Relaxed structures from a DFT study of these cases:
- W in place of one Al atom in the top plane of the Al/Co-terminated CoAl(110) surface
- W in place of one Al atom 2.1 Å below the Al/Co-terminated CoAl(110) surface
- W in place of one Al atom 4.1 Å below the Al/Co-terminated CoAl(110) surface

They can include metastable forms, forms that only their symmetry keeps from distorting, and reference structures, such as a clean host or a free molecule. Many lattices were held, and may come from another functional. Learned potentials proposed many of the starting structures, and made any amorphous part.

A slab (35 Al, 36 Co and 1 W atoms), relaxed in rev-vdW-DF2 with the first 24 atoms held:
72
Lattice="8.509 0 0 -2.8363 8.0223 0 0 0 23.5" pbc="T T F"
Al 0 0 5.5
Co 6.145 0.669 5.5
Al 3.782 1.337 5.5
Co 1.418 2.006 5.5
Al -0.945 2.674 5.5
Co 5.2 3.343 5.5
Al 2.836 4.011 5.5
Co 0.473 4.68 5.5
Al -1.891 5.348 5.5
Co 4.255 6.017 5.5
Al 1.891 6.685 5.5
Co -0.473 7.354 5.5
Co 4.255 0 7.506
Al 1.891 0.669 7.506
Co -0.473 1.337 7.506
Al 5.673 2.006 7.506
Co 3.309 2.674 7.506
Al 0.945 3.343 7.506
Co -1.418 4.011 7.506
Al 4.727 4.68 7.506
Co 2.364 5.348 7.506
Al 0 6.017 7.506
Co -2.364 6.685 7.506
Al 3.782 7.354 7.506
Al 0.001 0 9.504
Co 6.145 0.669 9.514
Al 3.781 1.337 9.507
Co 1.418 2.006 9.515
Al -0.945 2.674 9.507
Co 5.2 3.342 9.514
Al 2.836 4.011 9.504
Co 0.472 4.679 9.515
Al -1.89 5.348 9.504
Co 4.254 6.017 9.505
Al 1.89 6.685 9.504
Co -0.472 7.354 9.515
Al 1.891 0.668 11.525
Co 8.031 1.332 11.514
Al 5.673 2.005 11.522
Co 3.314 2.679 11.514
Al 0.945 3.343 11.525
Co 7.084 4.012 11.516
Al 4.722 4.693 11.513
Co 2.363 5.348 11.508
Al 0 6.017 11.527
Co -2.363 6.685 11.508
Al 3.787 7.341 11.513
Co 1.425 8.021 11.516
Co 6.146 0.672 13.542
Al 3.759 1.329 13.517
Co 1.418 2.005 13.519
Al -0.923 2.681 13.517
Co 5.199 3.339 13.542
Al 2.826 4.021 13.529
Co 0.467 4.682 13.52
Al -1.892 5.362 13.531
Co 4.254 6.017 13.523
Al 1.892 6.671 13.531
Co -0.467 7.352 13.52
Al -2.826 8.012 13.529
Co 4.292 0.011 15.45
Co 8.011 1.323 15.45
Co 3.335 2.688 15.45
Co 7.053 4 15.45
W 5.673 2.006 15.545
Co 2.358 5.34 15.458
Co -2.359 6.693 15.458
Al 1.912 0.668 15.67
Al 0.924 3.342 15.67
Al 4.721 4.696 15.746
Al 0 6.016 15.676
Al 3.788 7.338 15.746

A slab (35 Al, 36 Co and 1 W atoms), relaxed in rev-vdW-DF2 with the first 24 atoms held:
72
Lattice="8.509 0 0 -2.8363 8.0223 0 0 0 23.5" pbc="T T F"
Al 0 0 5.5
Co 6.145 0.669 5.5
Al 3.782 1.337 5.5
Co 1.418 2.006 5.5
Al -0.945 2.674 5.5
Co 5.2 3.343 5.5
Al 2.836 4.011 5.5
Co 0.473 4.68 5.5
Al -1.891 5.348 5.5
Co 4.255 6.017 5.5
Al 1.891 6.685 5.5
Co -0.473 7.354 5.5
Co 4.255 0 7.506
Al 1.891 0.669 7.506
Co -0.473 1.337 7.506
Al 5.673 2.006 7.506
Co 3.309 2.674 7.506
Al 0.945 3.343 7.506
Co -1.418 4.011 7.506
Al 4.727 4.68 7.506
Co 2.364 5.348 7.506
Al 0 6.017 7.506
Co -2.364 6.685 7.506
Al 3.782 7.354 7.506
Al 0 0 9.504
Co 6.145 0.669 9.513
Al 3.783 1.335 9.499
Co 1.421 2.005 9.516
Al -0.946 2.675 9.505
Co 5.198 3.341 9.516
Al 2.836 4.011 9.505
Co 0.475 4.682 9.516
Al -1.891 5.347 9.505
Co 4.251 6.017 9.516
Al 1.89 6.688 9.499
Co -0.473 7.354 9.513
Co 4.254 0 11.504
Al 1.892 0.664 11.525
Co -0.47 1.336 11.512
Al 5.677 2.002 11.524
Co 3.31 2.676 11.527
Al 0.94 3.34 11.52
Co -1.418 4.011 11.518
Al 4.733 4.683 11.52
Co 2.362 5.347 11.527
Al -0.005 6.02 11.524
Co 6.142 6.687 11.512
Al 3.78 7.358 11.525
Al 0 0 13.533
Co 6.153 0.673 13.512
Al 3.792 1.31 13.541
Co 1.424 2.007 13.524
Al -0.935 2.668 13.536
Co 5.2 3.343 13.523
Co 0.473 4.679 13.523
Al 6.607 5.355 13.536
Co 4.249 6.015 13.524
Al 1.88 6.712 13.541
Co -0.481 7.349 13.512
W 2.836 4.011 13.625
Co -0.46 1.336 15.446
Co -1.418 4.011 15.44
Co 6.133 6.687 15.446
Co 4.255 0 15.472
Co 3.322 2.65 15.491
Co 2.351 5.373 15.491
Al 1.883 0.648 15.691
Al 5.697 1.996 15.692
Al 0.926 3.337 15.719
Al 4.747 4.686 15.719
Al -0.025 6.027 15.692
Al 3.79 7.375 15.691

A slab (35 Al, 36 Co and 1 W atoms), relaxed in rev-vdW-DF2 with the first 24 atoms held:
72
Lattice="8.509 0 0 -2.8363 8.0223 0 0 0 23.5" pbc="T T F"
Al 0 0 5.5
Co 6.145 0.669 5.5
Al 3.782 1.337 5.5
Co 1.418 2.006 5.5
Al -0.945 2.674 5.5
Co 5.2 3.343 5.5
Al 2.836 4.011 5.5
Co 0.473 4.68 5.5
Al -1.891 5.348 5.5
Co 4.255 6.017 5.5
Al 1.891 6.685 5.5
Co -0.473 7.354 5.5
Co 4.255 0 7.506
Al 1.891 0.669 7.506
Co -0.473 1.337 7.506
Al 5.673 2.006 7.506
Co 3.309 2.674 7.506
Al 0.945 3.343 7.506
Co -1.418 4.011 7.506
Al 4.727 4.68 7.506
Co 2.364 5.348 7.506
Al 0 6.017 7.506
Co -2.364 6.685 7.506
Al 3.782 7.354 7.506
Al 8.502 0.004 9.506
Co 6.144 0.671 9.523
Al 3.783 1.343 9.506
Co 1.418 2.006 9.514
Al 7.562 2.668 9.506
Co 5.201 3.34 9.523
Al 2.844 4.008 9.506
Co 0.474 4.682 9.533
Al 6.602 5.342 9.494
Co 4.254 6.017 9.528
Al 1.907 6.691 9.494
Co -0.474 7.351 9.533
Al 1.88 0.696 11.541
Co 8.029 1.335 11.522
Al 5.673 2.006 11.538
Co 3.316 2.676 11.522
Al 0.956 3.315 11.541
Co -1.411 4.012 11.526
Al 4.735 4.672 11.538
Co 2.362 5.348 11.526
Co -2.362 6.686 11.526
Al 3.774 7.362 11.539
Co 1.411 8.021 11.526
W 0 6.017 11.564
Co 6.142 0.672 13.522
Co 1.418 2.005 13.538
Co 5.203 3.338 13.522
Co 0.475 4.676 13.532
Co 4.254 6.016 13.516
Co -0.476 7.357 13.532
Al 8.497 0.006 13.559
Al 3.783 1.347 13.559
Al 7.562 2.663 13.56
Al 2.847 4.004 13.559
Al 6.598 5.34 13.581
Al 1.91 6.693 13.581
Co 4.243 0.006 15.473
Co 8.034 1.336 15.474
Co 3.309 2.675 15.474
Co -1.408 4.005 15.473
Co 2.363 5.337 15.472
Co -2.364 6.695 15.472
Al 1.884 0.686 15.724
Al 5.672 2.005 15.686
Al 0.951 3.325 15.724
Al 4.73 4.679 15.685
Al 0 6.016 15.712
Al 3.777 7.353 15.685
